Relaxed structures from a DFT study of Li on Zn's site at the inversion domain boundary of the type IDB* on (10-10) in ZnO (P63mc)

They can include metastable forms and reference structures, such as a clean host or a free molecule. Learned potentials proposed many of the starting structures, and made any amorphous part.

A guest at one site (LiO144Zn143, charge -1), relaxed in r2SCAN:
288
Lattice="9.7068 0 0 0 10.4233 0 0 0 33.7427" pbc="T T T"
Zn 0.028 0.001 0.919
Zn 3.208 0.001 0.919
O 0.002 3.235 0.88
O 3.234 3.235 0.88
O 6.472 3.226 0.876
Zn 0.009 5.209 0.893
Zn 3.228 5.209 0.893
Zn 6.472 5.203 0.891
O 3.242 8.438 0.866
O 6.472 8.432 0.869
O 9.702 8.439 0.866
Zn 6.472 10.412 0.889
O 1.618 0.629 1.8
O 4.859 0.623 1.798
O 8.084 0.623 1.799
Zn 1.618 2.563 1.84
Zn 4.848 2.597 1.819
Zn 8.095 2.597 1.819
O 4.855 5.836 1.807
O 8.089 5.836 1.807
O 1.618 5.858 1.8
Zn 4.849 7.818 1.818
Zn 8.094 7.818 1.818
Zn 1.618 7.858 1.847
Zn 4.816 0.004 3.685
Zn 8.127 0.004 3.685
O 4.851 3.235 3.679
O 8.092 3.235 3.679
O 1.618 3.27 3.678
Zn 1.618 5.241 3.679
Zn 4.846 5.21 3.684
Zn 8.097 5.21 3.684
O 1.618 8.446 3.678
O 4.86 8.439 3.677
O 8.083 8.439 3.677
Li 1.618 10.419 3.677
O 3.238 0.621 4.606
O 6.471 0.612 4.595
O 9.705 0.622 4.606
Zn 0.021 2.553 4.583
Zn 3.215 2.552 4.583
Zn 6.472 2.581 4.588
O 6.472 5.83 4.612
O 3.242 5.853 4.613
O 9.701 5.853 4.613
Zn 0.029 7.85 4.584
Zn 3.208 7.85 4.584
Zn 6.472 7.809 4.598
Zn 0.013 10.421 6.43
Zn 3.223 10.421 6.43
O 0.003 3.226 6.472
O 3.233 3.226 6.472
O 6.471 3.213 6.474
Zn 0.001 5.203 6.466
Zn 3.235 5.203 6.466
Zn 6.472 5.193 6.475
O 3.238 8.433 6.488
O 6.471 8.431 6.482
O 9.705 8.433 6.488
Zn 6.472 10.416 6.461
O 1.618 0.583 7.405
O 4.851 0.577 7.397
O 8.092 0.577 7.397
Zn 1.618 2.606 7.364
Zn 4.846 2.6 7.36
Zn 8.097 2.599 7.36
O 1.618 5.801 7.399
O 4.855 5.797 7.399
O 8.088 5.797 7.399
Zn 1.618 7.833 7.373
Zn 4.851 7.828 7.374
Zn 8.092 7.828 7.374
Zn 1.618 0.615 9.35
Zn 4.852 0.613 9.346
Zn 8.09 0.613 9.346
O 4.853 2.647 9.35
O 8.09 2.647 9.35
O 1.618 2.649 9.354
Zn 1.618 5.829 9.351
Zn 4.854 5.828 9.352
Zn 8.089 5.828 9.352
O 1.618 7.858 9.361
O 4.854 7.857 9.36
O 8.088 7.857 9.36
Zn 6.471 3.249 10.243
Zn -0.001 3.251 10.246
Zn 3.236 3.251 10.246
O -0.001 0.023 10.285
O 3.237 0.023 10.285
O 6.471 0.024 10.282
O 0 5.234 10.282
O 3.236 5.234 10.282
O 6.471 5.232 10.282
Zn 0 8.466 10.252
Zn 3.236 8.466 10.252
Zn 6.471 8.466 10.253
Zn 0 0.667 12.139
Zn 3.236 0.667 12.139
Zn 6.471 0.666 12.136
O 0 2.642 12.144
O 3.236 2.642 12.144
O 6.471 2.642 12.142
Zn 0 5.877 12.138
Zn 3.236 5.877 12.138
Zn 6.471 5.877 12.137
O 0 7.852 12.147
O 3.236 7.852 12.147
O 6.471 7.852 12.148
O 1.618 0.038 13.081
O 4.854 0.038 13.08
O 8.088 0.038 13.08
Zn 1.618 3.27 13.061
Zn 4.854 3.27 13.061
Zn 8.088 3.27 13.061
O 1.618 5.249 13.08
O 4.854 5.249 13.08
O 8.089 5.249 13.08
Zn 1.618 8.482 13.063
Zn 4.853 8.482 13.064
Zn 8.089 8.482 13.064
Zn 1.618 0.669 14.939
Zn 4.854 0.669 14.938
Zn 8.089 0.669 14.938
O 1.618 2.648 14.944
O 4.854 2.648 14.944
O 8.089 2.648 14.944
Zn 1.618 5.881 14.938
Zn 4.853 5.881 14.938
Zn 8.089 5.881 14.938
O 1.618 7.859 14.946
O 4.853 7.859 14.946
O 8.089 7.859 14.946
O 0 0.043 15.881
O 3.236 0.043 15.881
O 6.471 0.043 15.881
Zn 0 3.275 15.869
Zn 3.236 3.275 15.869
Zn 6.471 3.275 15.87
O 0 5.254 15.881
O 3.236 5.254 15.881
O 6.471 5.254 15.881
Zn 0 8.487 15.87
Zn 3.236 8.487 15.87
Zn 6.471 8.487 15.871
Zn 0 0.67 17.744
Zn 3.236 0.67 17.744
Zn 6.471 0.67 17.745
O 0 2.649 17.745
O 3.236 2.649 17.745
O 6.471 2.649 17.745
Zn 0 5.881 17.744
Zn 3.236 5.881 17.744
Zn 6.471 5.881 17.744
O 0 7.86 17.745
O 3.236 7.86 17.745
O 6.471 7.86 17.745
O 1.618 0.042 18.682
O 4.853 0.042 18.682
O 8.089 0.042 18.682
Zn 1.618 3.275 18.675
Zn 4.853 3.275 18.675
Zn 8.089 3.275 18.675
O 1.618 5.254 18.682
O 4.853 5.254 18.682
O 8.089 5.254 18.682
Zn 1.618 8.487 18.675
Zn 4.853 8.487 18.675
Zn 8.089 8.487 18.675
O 1.618 2.644 20.545
O 4.854 2.644 20.545
O 8.089 2.644 20.545
O 1.618 7.855 20.545
O 4.854 7.855 20.545
O 8.089 7.855 20.545
Zn 1.618 0.664 20.552
Zn 4.854 0.664 20.553
Zn 8.089 0.664 20.553
Zn 1.618 5.876 20.552
Zn 4.854 5.876 20.552
Zn 8.089 5.876 20.552
O 0 0.036 21.482
O 3.236 0.036 21.482
O 6.471 0.036 21.483
Zn 0 3.272 21.475
Zn 3.236 3.272 21.475
Zn 6.471 3.272 21.475
O 0 5.247 21.483
O 3.236 5.247 21.483
O 6.471 5.247 21.483
Zn 0 8.484 21.474
Zn 3.236 8.484 21.474
Zn 6.471 8.484 21.474
O 0 2.628 23.341
O 3.236 2.628 23.341
O 6.471 2.628 23.341
O 0 7.839 23.34
O 3.236 7.839 23.34
O 6.471 7.839 23.34
Zn 0 0.646 23.367
Zn 3.236 0.646 23.367
Zn 6.471 0.646 23.367
Zn 0 5.857 23.367
Zn 3.236 5.857 23.367
Zn 6.471 5.857 23.367
O 1.618 0.041 24.273
O 4.853 0.041 24.273
O 8.089 0.041 24.273
Zn 1.618 3.221 24.262
Zn 4.854 3.221 24.262
Zn 8.089 3.221 24.262
O 1.618 5.252 24.273
O 4.853 5.252 24.273
O 8.089 5.252 24.273
Zn 1.618 8.434 24.26
Zn 4.853 8.434 24.26
Zn 8.089 8.434 24.26
O 1.618 3.174 26.223
O 4.854 3.174 26.224
O 8.089 3.174 26.224
O 1.618 8.386 26.221
O 4.854 8.386 26.221
O 8.089 8.386 26.221
Zn 1.618 5.203 26.25
Zn 4.854 5.203 26.25
Zn 8.089 5.203 26.25
Zn 1.618 10.415 26.25
Zn 4.853 10.415 26.25
Zn 8.09 10.415 26.25
Zn 0 2.573 27.148
Zn 3.236 2.573 27.148
Zn 6.472 2.573 27.148
Zn 0 7.785 27.145
Zn 3.236 7.785 27.145
Zn 6.472 7.784 27.144
O 0.001 0.592 27.153
O 3.236 0.592 27.153
O 6.471 0.592 27.152
O 0 5.804 27.152
O 3.236 5.804 27.152
O 6.471 5.803 27.152
O 0.001 3.196 29.014
O 3.235 3.196 29.014
O 6.472 3.195 29.015
Zn 0.001 5.171 29.037
Zn 3.235 5.171 29.037
Zn 6.472 5.17 29.037
O 0 8.408 29.01
O 3.236 8.408 29.01
O 6.472 8.408 29.009
Zn 0.001 10.384 29.039
Zn 3.235 10.384 29.039
Zn 6.472 10.383 29.037
O 4.854 0.595 29.947
O 8.089 0.595 29.947
O 1.618 5.808 29.948
O 4.854 5.806 29.947
O 8.089 5.806 29.947
O 1.618 0.595 29.95
Zn 1.618 2.574 29.966
Zn 4.853 2.573 29.964
Zn 8.09 2.573 29.964
Zn 1.618 7.788 29.959
Zn 4.854 7.786 29.957
Zn 8.089 7.786 29.957
O 1.618 3.21 31.818
O 4.852 3.209 31.817
O 8.091 3.209 31.817
Zn 1.618 5.187 31.836
Zn 4.852 5.186 31.835
Zn 8.091 5.186 31.835
O 1.618 8.424 31.809
O 4.855 8.42 31.809
O 8.088 8.42 31.808
Zn 1.618 10.405 31.845
Zn 4.851 10.399 31.837
Zn 8.092 10.399 31.837
O 3.24 0.609 32.748
O 6.472 0.609 32.743
O 9.703 0.609 32.748
O 0 5.824 32.745
O 3.236 5.824 32.745
O 6.472 5.819 32.747
Zn 0.003 2.584 32.778
Zn 3.234 2.584 32.778
Zn 6.472 2.585 32.767
Zn 0.002 7.804 32.765
Zn 3.234 7.804 32.765
Zn 6.472 7.799 32.761

A guest at one site (LiO144Zn143, charge -1), relaxed in r2SCAN:
288
Lattice="9.7068 0 0 0 10.4233 0 0 0 33.7427" pbc="T T T"
Zn 0.029 0.048 0.895
Zn 3.207 0.048 0.895
Zn 6.471 0.008 0.881
O 3.238 3.24 0.877
O 6.471 3.229 0.89
O 9.704 3.24 0.877
Zn 0.02 5.174 0.894
Zn 3.215 5.174 0.894
Zn 6.471 5.202 0.89
O 6.471 8.449 0.874
O 3.241 8.471 0.872
O 9.701 8.471 0.872
O 1.618 0.636 1.808
O 4.86 0.629 1.809
O 8.083 0.629 1.809
Li 1.618 2.61 1.809
Zn 4.815 2.617 1.8
Zn 8.127 2.617 1.799
O 4.85 5.849 1.806
O 8.091 5.849 1.806
O 1.618 5.884 1.807
Zn 4.845 7.823 1.801
Zn 8.097 7.822 1.8
Zn 1.618 7.853 1.806
Zn 1.618 0.042 3.638
Zn 1.618 5.17 3.644
Zn 4.849 0.002 3.667
Zn 8.093 0.002 3.667
O 1.618 3.236 3.686
O 4.859 3.23 3.687
O 8.083 3.23 3.687
Zn 4.848 5.205 3.665
Zn 8.094 5.204 3.665
O 4.854 8.443 3.679
O 8.088 8.443 3.679
O 1.618 8.465 3.685
O 3.241 0.618 4.618
O 6.471 0.611 4.615
O 9.701 0.618 4.618
Zn 0.028 2.601 4.559
Zn 3.207 2.601 4.559
Zn 6.471 2.587 4.589
O 0.002 5.837 4.604
O 3.233 5.837 4.604
O 6.471 5.828 4.608
Zn 0.008 7.808 4.584
Zn 3.227 7.808 4.584
Zn 6.471 7.801 4.586
O 3.24 3.211 6.477
O 6.471 3.21 6.482
O 9.702 3.211 6.477
Zn 0.002 5.187 6.456
Zn 3.233 5.187 6.456
Zn 6.471 5.189 6.468
O 0 8.426 6.478
O 3.236 8.426 6.478
O 6.471 8.422 6.477
Zn 0.001 10.408 6.468
Zn 3.234 10.408 6.468
Zn 6.471 10.403 6.473
O 1.618 0.578 7.402
O 4.854 0.574 7.404
O 8.088 0.574 7.404
Zn 1.618 2.608 7.361
Zn 4.85 2.602 7.369
Zn 8.092 2.602 7.369
O 1.618 5.79 7.394
O 4.851 5.789 7.394
O 8.091 5.789 7.394
Zn 1.618 7.816 7.368
Zn 4.851 7.815 7.369
Zn 8.091 7.815 7.368
Zn 1.618 5.822 9.348
Zn 4.852 5.822 9.349
Zn 8.09 5.823 9.349
Zn 1.618 0.616 9.354
Zn 4.853 0.613 9.357
Zn 8.089 0.613 9.357
O 1.618 2.645 9.352
O 4.853 2.642 9.356
O 8.089 2.642 9.356
O 1.618 7.853 9.353
O 4.853 7.853 9.353
O 8.089 7.854 9.353
Zn 0 3.248 10.249
Zn 3.235 3.248 10.249
Zn 0 8.46 10.25
Zn 3.235 8.46 10.249
O 0.001 0.018 10.284
O 3.234 0.018 10.284
O 6.471 0.017 10.285
Zn 6.471 3.248 10.251
O 0 5.23 10.28
O 3.235 5.23 10.28
O 6.471 5.231 10.279
Zn 6.471 8.459 10.25
Zn 0 0.662 12.141
Zn 3.235 0.662 12.141
Zn 6.471 0.662 12.142
O 0 2.637 12.143
O 3.235 2.637 12.144
O 6.471 2.637 12.145
Zn 0 5.873 12.138
Zn 3.235 5.873 12.138
Zn 6.471 5.873 12.138
O 0 7.848 12.143
O 3.235 7.848 12.143
O 6.471 7.848 12.144
O 1.618 0.033 13.08
O 4.853 0.033 13.08
O 8.089 0.033 13.08
Zn 1.618 3.266 13.064
Zn 4.853 3.265 13.064
Zn 8.089 3.265 13.064
O 1.618 5.245 13.078
O 4.853 5.245 13.078
O 8.089 5.245 13.078
Zn 1.618 8.477 13.064
Zn 4.853 8.477 13.064
Zn 8.089 8.477 13.064
Zn 1.618 0.664 14.941
Zn 4.853 0.664 14.941
Zn 8.089 0.664 14.941
O 1.618 2.643 14.943
O 4.853 2.643 14.943
O 8.089 2.643 14.943
Zn 1.618 5.876 14.94
Zn 4.853 5.876 14.939
Zn 8.089 5.876 14.939
O 1.618 7.854 14.943
O 4.853 7.854 14.943
O 8.089 7.854 14.943
O 0 0.038 15.881
O 3.235 0.038 15.88
O 6.471 0.038 15.88
Zn 0 3.271 15.872
Zn 3.235 3.27 15.872
Zn 6.471 3.27 15.872
O 0 5.25 15.88
O 3.235 5.25 15.88
O 6.471 5.25 15.88
Zn 0 8.482 15.872
Zn 3.235 8.482 15.872
Zn 6.471 8.482 15.872
Zn 0 0.664 17.747
Zn 3.235 0.664 17.746
Zn 6.471 0.664 17.746
O 0 2.644 17.744
O 3.235 2.644 17.744
O 6.471 2.644 17.744
Zn 0 5.876 17.746
Zn 3.235 5.876 17.746
Zn 6.471 5.876 17.746
O 0 7.855 17.744
O 3.235 7.855 17.744
O 6.471 7.855 17.744
O 1.618 0.037 18.681
O 4.853 0.037 18.681
O 8.089 0.037 18.681
Zn 1.618 3.27 18.678
Zn 4.853 3.27 18.678
Zn 8.089 3.27 18.678
O 1.618 5.249 18.681
O 4.853 5.249 18.681
O 8.089 5.249 18.682
Zn 1.618 8.482 18.678
Zn 4.853 8.482 18.678
Zn 8.089 8.482 18.678
O 1.618 2.639 20.545
O 4.853 2.639 20.545
O 8.089 2.639 20.545
O 1.618 7.85 20.545
O 4.853 7.85 20.545
O 8.089 7.85 20.545
Zn 1.618 0.659 20.554
Zn 4.853 0.659 20.554
Zn 8.089 0.659 20.555
Zn 1.618 5.871 20.555
Zn 4.853 5.871 20.555
Zn 8.089 5.871 20.555
O 0 0.031 21.481
O 3.235 0.031 21.481
O 6.471 0.031 21.482
Zn 0 3.267 21.478
Zn 3.235 3.267 21.478
Zn 6.471 3.267 21.478
O 0 5.243 21.482
O 3.235 5.243 21.482
O 6.471 5.243 21.482
Zn 0 8.479 21.478
Zn 3.235 8.479 21.478
Zn 6.471 8.479 21.478
O 0 2.624 23.341
O 3.235 2.624 23.341
O 6.471 2.624 23.341
O 0 7.835 23.341
O 3.235 7.835 23.341
O 6.471 7.835 23.341
Zn 0 0.642 23.369
Zn 3.235 0.642 23.369
Zn 6.471 0.642 23.369
Zn 0 5.853 23.37
Zn 3.235 5.853 23.37
Zn 6.471 5.853 23.37
O 1.618 0.036 24.271
O 4.853 0.036 24.271
O 8.089 0.036 24.271
Zn 1.618 3.218 24.265
Zn 4.853 3.218 24.265
Zn 8.089 3.218 24.265
O 1.618 5.249 24.274
O 4.853 5.249 24.274
O 8.089 5.249 24.274
Zn 1.618 8.429 24.264
Zn 4.853 8.429 24.264
Zn 8.089 8.429 24.264
O 1.618 3.174 26.223
O 4.854 3.174 26.223
O 8.088 3.174 26.223
O 1.618 8.386 26.223
O 4.853 8.385 26.223
O 8.089 8.385 26.223
Zn 1.618 5.202 26.254
Zn 4.854 5.202 26.254
Zn 8.088 5.202 26.254
Zn 1.618 10.415 26.251
Zn 4.853 10.414 26.25
Zn 8.089 10.414 26.25
O 0 0.594 27.148
O 3.236 0.594 27.148
O 6.471 0.594 27.148
Zn -0.001 2.575 27.151
Zn 3.236 2.575 27.151
Zn 6.471 2.575 27.153
O -0.001 5.806 27.153
O 3.236 5.806 27.153
O 6.471 5.805 27.155
Zn 0 7.786 27.151
Zn 3.235 7.786 27.151
Zn 6.471 7.786 27.151
O 3.236 3.204 29.011
O 6.471 3.203 29.014
O 9.706 3.204 29.011
Zn 0 5.179 29.043
Zn 3.235 5.178 29.043
Zn 6.471 5.177 29.045
O -0.001 8.416 29.012
O 3.236 8.416 29.012
O 6.471 8.414 29.012
Zn -0.001 10.392 29.038
Zn 3.236 10.391 29.037
Zn 6.471 10.39 29.037
O 1.618 0.605 29.941
O 4.854 0.605 29.942
O 8.088 0.605 29.942
O 1.618 5.819 29.948
Zn 1.618 2.585 29.966
Zn 4.852 2.585 29.969
Zn 8.09 2.585 29.969
O 4.853 5.816 29.952
O 8.089 5.816 29.952
Zn 1.618 7.797 29.965
Zn 4.853 7.794 29.964
Zn 8.089 7.794 29.964
O 1.618 3.227 31.807
O 4.851 3.22 31.816
O 8.091 3.22 31.816
Zn 1.618 5.201 31.842
Zn 4.846 5.194 31.844
Zn 8.096 5.194 31.844
O 1.618 8.441 31.813
O 4.855 8.437 31.814
O 8.087 8.437 31.814
Zn 1.618 10.422 31.835
Zn 4.851 10.417 31.834
Zn 8.091 10.418 31.834
O 3.238 0.627 32.737
O 6.471 0.626 32.744
O 9.704 0.627 32.737
Zn 0.014 2.613 32.803
Zn 3.222 2.613 32.803
Zn 6.471 2.609 32.774
O 0.001 5.845 32.753
O 3.234 5.845 32.753
O 6.471 5.832 32.751
Zn 0.001 7.819 32.769
Zn 3.234 7.819 32.769
Zn 6.471 7.809 32.761

A guest at one site (LiO144Zn143, charge -1), relaxed in r2SCAN:
288
Lattice="9.7068 0 0 0 10.4233 0 0 0 33.7427" pbc="T T T"
Li 0 0.003 0.874
Zn 3.198 0.011 0.882
Zn 6.51 0.011 0.882
O 3.233 3.242 0.877
O 6.474 3.242 0.877
O 0 3.277 0.876
Zn 0 5.247 0.876
Zn 3.228 5.216 0.881
Zn 6.479 5.216 0.881
O 3.242 8.446 0.874
O 6.465 8.446 0.874
O 0 8.452 0.875
O 1.621 0.631 1.806
O 4.854 0.621 1.793
O 8.087 0.631 1.806
Zn 1.598 2.565 1.788
Zn 4.854 2.593 1.791
Zn 8.11 2.565 1.788
O 4.854 5.84 1.809
O 1.624 5.862 1.812
O 8.083 5.862 1.812
Zn 4.854 7.822 1.8
Zn 1.589 7.862 1.787
Zn 8.118 7.862 1.787
Zn 1.605 0.003 3.624
Zn 8.103 0.002 3.624
O 1.616 3.234 3.673
O 4.854 3.22 3.674
O 8.091 3.234 3.673
Zn 1.617 5.208 3.657
Zn 4.854 5.199 3.665
Zn 8.09 5.208 3.658
O 1.621 8.439 3.688
O 4.854 8.438 3.681
O 8.087 8.439 3.688
Zn 4.854 10.422 3.653
O 0 0.614 4.618
O 3.234 0.607 4.609
O 6.473 0.606 4.609
Zn 0 2.585 4.578
Zn 3.228 2.578 4.575
Zn 6.479 2.577 4.575
O 0 5.827 4.612
O 3.238 5.823 4.612
O 6.47 5.824 4.612
Zn 0 7.805 4.584
Zn 3.234 7.801 4.586
Zn 6.474 7.801 4.586
O 0.001 3.209 6.474
O 3.235 3.206 6.47
O 6.472 3.206 6.469
Zn 0.001 5.188 6.468
Zn 3.235 5.186 6.469
Zn 6.472 5.186 6.469
O 0 8.419 6.481
O 3.238 8.418 6.48
O 6.47 8.418 6.48
Zn 0 10.4 6.466
Zn 3.235 10.4 6.463
Zn 6.473 10.399 6.463
O 1.619 0.57 7.402
O 4.854 0.572 7.399
O 8.088 0.573 7.401
Zn 1.618 2.596 7.366
Zn 4.854 2.598 7.363
Zn 8.089 2.599 7.366
O 1.619 5.787 7.4
O 4.854 5.782 7.401
O 8.089 5.784 7.4
Zn 1.619 7.815 7.371
Zn 4.854 7.811 7.373
Zn 8.089 7.812 7.372
O 4.854 2.644 9.349
Zn 1.618 0.61 9.355
Zn 4.854 0.613 9.352
Zn 8.089 0.613 9.355
O 1.618 2.641 9.351
O 8.089 2.644 9.351
Zn 1.618 5.825 9.355
Zn 4.854 5.821 9.356
Zn 8.089 5.822 9.356
O 1.618 7.855 9.355
O 4.854 7.851 9.356
O 8.089 7.852 9.356
Zn 0.001 3.248 10.249
Zn 3.236 3.247 10.249
Zn 6.471 3.247 10.25
O 0 0.018 10.284
O 3.237 0.018 10.283
O 6.471 0.018 10.283
O 0.001 5.229 10.283
O 3.235 5.229 10.283
O 6.472 5.228 10.284
Zn 0 8.46 10.252
Zn 3.237 8.46 10.253
Zn 6.471 8.46 10.252
Zn 0 0.663 12.142
Zn 3.236 0.662 12.142
Zn 6.471 0.662 12.142
O 0 2.638 12.142
O 3.236 2.638 12.142
O 6.471 2.637 12.142
Zn 0 5.873 12.142
Zn 3.236 5.873 12.142
Zn 6.472 5.874 12.142
O 0 7.849 12.144
O 3.236 7.849 12.144
O 6.472 7.849 12.144
O 1.618 0.034 13.08
O 4.854 0.034 13.08
O 8.089 0.034 13.08
Zn 1.618 3.266 13.065
Zn 4.854 3.266 13.065
Zn 8.089 3.266 13.065
O 1.618 5.245 13.08
O 4.854 5.245 13.08
O 8.089 5.245 13.08
Zn 1.618 8.478 13.066
Zn 4.854 8.478 13.066
Zn 8.089 8.478 13.066
Zn 1.618 0.665 14.942
Zn 4.854 0.665 14.942
Zn 8.089 0.665 14.942
O 1.618 2.644 14.943
O 4.854 2.644 14.943
O 8.089 2.644 14.943
Zn 1.618 5.877 14.942
Zn 4.854 5.877 14.942
Zn 8.089 5.877 14.942
O 1.618 7.855 14.944
O 4.854 7.855 14.944
O 8.089 7.855 14.944
O 0 0.039 15.88
O 3.236 0.039 15.88
O 6.472 0.039 15.88
Zn 0 3.271 15.873
Zn 3.236 3.271 15.873
Zn 6.472 3.271 15.873
O 0 5.25 15.88
O 3.236 5.25 15.88
O 6.472 5.25 15.88
Zn 0 8.483 15.873
Zn 3.236 8.483 15.874
Zn 6.472 8.483 15.874
Zn 0 0.666 17.748
Zn 3.236 0.666 17.748
Zn 6.471 0.666 17.748
O 0 2.645 17.744
O 3.236 2.645 17.744
O 6.471 2.645 17.744
Zn 0 5.877 17.748
Zn 3.236 5.877 17.748
Zn 6.472 5.877 17.748
O 0 7.856 17.744
O 3.236 7.856 17.744
O 6.472 7.856 17.744
O 1.618 0.038 18.681
O 4.854 0.038 18.681
O 8.089 0.038 18.681
Zn 1.618 3.271 18.679
Zn 4.854 3.271 18.68
Zn 8.089 3.271 18.679
O 1.618 5.25 18.681
O 4.854 5.25 18.682
O 8.089 5.25 18.681
Zn 1.618 8.483 18.679
Zn 4.854 8.483 18.679
Zn 8.089 8.483 18.679
O 1.618 2.64 20.545
O 4.854 2.64 20.545
O 8.089 2.64 20.545
O 1.618 7.851 20.544
O 4.854 7.851 20.544
O 8.089 7.851 20.544
Zn 1.618 0.66 20.556
Zn 4.854 0.66 20.556
Zn 8.089 0.66 20.556
Zn 1.618 5.872 20.556
Zn 4.854 5.872 20.556
Zn 8.089 5.872 20.556
O 0 0.032 21.481
O 3.236 0.032 21.482
O 6.472 0.032 21.482
Zn 0 3.268 21.48
Zn 3.236 3.268 21.48
Zn 6.472 3.267 21.48
O 0 5.243 21.482
O 3.236 5.243 21.482
O 6.472 5.243 21.482
Zn 0 8.479 21.479
Zn 3.236 8.479 21.478
Zn 6.472 8.48 21.478
O 0 2.624 23.341
O 3.237 2.624 23.342
O 6.471 2.624 23.343
O 0.001 7.835 23.34
O 3.235 7.835 23.34
O 6.472 7.834 23.339
Zn 0 0.642 23.371
Zn 3.236 0.642 23.371
Zn 6.472 0.642 23.371
Zn 0.001 5.853 23.371
Zn 3.235 5.853 23.371
Zn 6.472 5.853 23.371
O 1.618 0.039 24.272
O 4.854 0.035 24.27
O 8.089 0.036 24.272
Zn 1.618 3.215 24.267
Zn 4.854 3.218 24.268
Zn 8.089 3.217 24.268
O 1.618 5.246 24.272
O 4.854 5.249 24.272
O 8.09 5.248 24.273
Zn 1.618 8.432 24.264
Zn 4.854 8.428 24.263
Zn 8.089 8.429 24.264
O 1.618 3.173 26.225
O 4.854 3.176 26.226
O 8.09 3.175 26.225
O 1.618 8.388 26.221
O 4.854 8.384 26.22
O 8.09 8.385 26.221
Zn 1.618 5.201 26.253
Zn 4.854 5.203 26.254
Zn 8.09 5.203 26.254
Zn 1.617 10.417 26.255
Zn 4.854 10.413 26.252
Zn 8.09 10.414 26.254
O 3.237 0.595 27.148
O 6.471 0.595 27.148
O 0.001 5.808 27.15
O 3.235 5.807 27.15
Zn 3.235 7.787 27.148
Zn 6.472 7.788 27.149
O 0 0.596 27.152
Zn 0 2.575 27.157
Zn 3.236 2.575 27.155
Zn 6.472 2.575 27.155
O 6.471 5.807 27.15
Zn 0.001 7.789 27.151
O 0 3.207 29.016
O 3.234 3.206 29.016
O 6.473 3.206 29.016
Zn 0 5.182 29.04
Zn 3.234 5.18 29.04
Zn 6.473 5.18 29.04
O 0 8.421 29.008
O 3.237 8.417 29.007
O 6.47 8.417 29.007
Zn 0 10.399 29.05
Zn 3.233 10.393 29.041
Zn 6.474 10.393 29.041
O 1.622 0.608 29.946
O 4.854 0.608 29.941
O 8.085 0.608 29.946
O 1.618 5.823 29.944
O 4.854 5.819 29.945
O 8.089 5.823 29.944
Zn 1.616 2.583 29.975
Zn 4.854 2.585 29.964
Zn 8.092 2.583 29.975
Zn 1.616 7.804 29.962
Zn 4.854 7.799 29.958
Zn 8.091 7.804 29.962
O 1.616 3.237 31.82
O 4.854 3.227 31.816
O 8.091 3.237 31.82
Zn 1.61 5.21 31.835
Zn 4.854 5.204 31.832
Zn 8.098 5.21 31.835
O 1.623 8.441 31.806
O 4.854 8.434 31.81
O 8.084 8.441 31.806
Zn 4.854 10.413 31.831
Zn 1.59 0.003 31.86
Zn 8.117 0.003 31.86
O 0 0.632 32.74
O 3.241 0.627 32.739
O 6.466 0.627 32.739
O 3.236 5.84 32.747
O 6.471 5.84 32.747
O 0 5.862 32.74
Zn 0 2.566 32.782
Zn 3.23 2.601 32.761
Zn 6.477 2.601 32.761
Zn 3.231 7.822 32.758
Zn 6.476 7.822 32.758
Zn 0 7.862 32.788
